Relaxed crystal structures

NaTc2As2 (I4/mmm), relaxed in r2SCAN:
{"group": "I4/mmm", "cell": {"a": 3.824, "c": 13.725}, "sites": [["Na", "2a", 0, 0, 0], ["Tc", "4d", 0, 0.5, 0.25], ["As", "4e", 0, 0, 0.3685]]}

CsTi2As2 (I4/mmm), relaxed in r2SCAN:
{"group": "I4/mmm", "cell": {"a": 4.295, "c": 15.223}, "sites": [["Cs", "2a", 0, 0, 0], ["Ti", "4d", 0, 0.5, 0.25], ["As", "4e", 0, 0, 0.3388]]}

Li2PaAs2 (P-3m1), relaxed in r2SCAN:
{"group": "P-3m1", "cell": {"a": 4.233, "c": 6.922}, "sites": [["Pa", "1a", 0, 0, 0], ["Li", "2d", "1/3", "2/3", 0.6219], ["As", "2d", "1/3", "2/3", 0.2349]]}

Li2NbAs2 (P-3m1), relaxed in r2SCAN:
{"group": "P-3m1", "cell": {"a": 3.819, "c": 6.824}, "sites": [["Nb", "1a", 0, 0, 0], ["Li", "2d", "1/3", "2/3", 0.6239], ["As", "2d", "1/3", "2/3", 0.2237]]}

K2RhAs2 (Cmcm), relaxed in PBEsol:
{"group": "Cmcm", "cell": {"a": 6.28, "b": 14.793, "c": 5.67}, "sites": [["K", "4c", 0, 0.7953, 0.25], ["K", "4c", 0, 0.4206, 0.25], ["Rh", "4a", 0, 0, 0], ["As", "8g", 0.195, 0.109, 0.25]]}

ZrTi2As2 (Pnma), relaxed in r2SCAN:
{"group": "Pnma", "cell": {"a": 10.074, "b": 3.683, "c": 9.578}, "sites": [["Zr", "4c", 0.0458, 0.25, 0.8716], ["Ti", "4c", 0.8716, 0.25, 0.572], ["Ti", "4c", 0.2165, 0.25, 0.2065], ["As", "4c", 0.9755, 0.25, 0.331], ["As", "4c", 0.2971, 0.25, 0.505]]}

Li2LaAs2 (P-3m1), relaxed in r2SCAN:
{"group": "P-3m1", "cell": {"a": 4.356, "c": 7.078}, "sites": [["La", "1a", 0, 0, 0], ["Li", "2d", "1/3", "2/3", 0.6205], ["As", "2d", "1/3", "2/3", 0.2469]]}

KMg2As2 (I4/mmm), relaxed in r2SCAN:
{"group": "I4/mmm", "cell": {"a": 4.52, "c": 12.2}, "sites": [["K", "2a", 0, 0, 0], ["Mg", "4d", 0, 0.5, 0.25], ["As", "4e", 0, 0, 0.3684]]}
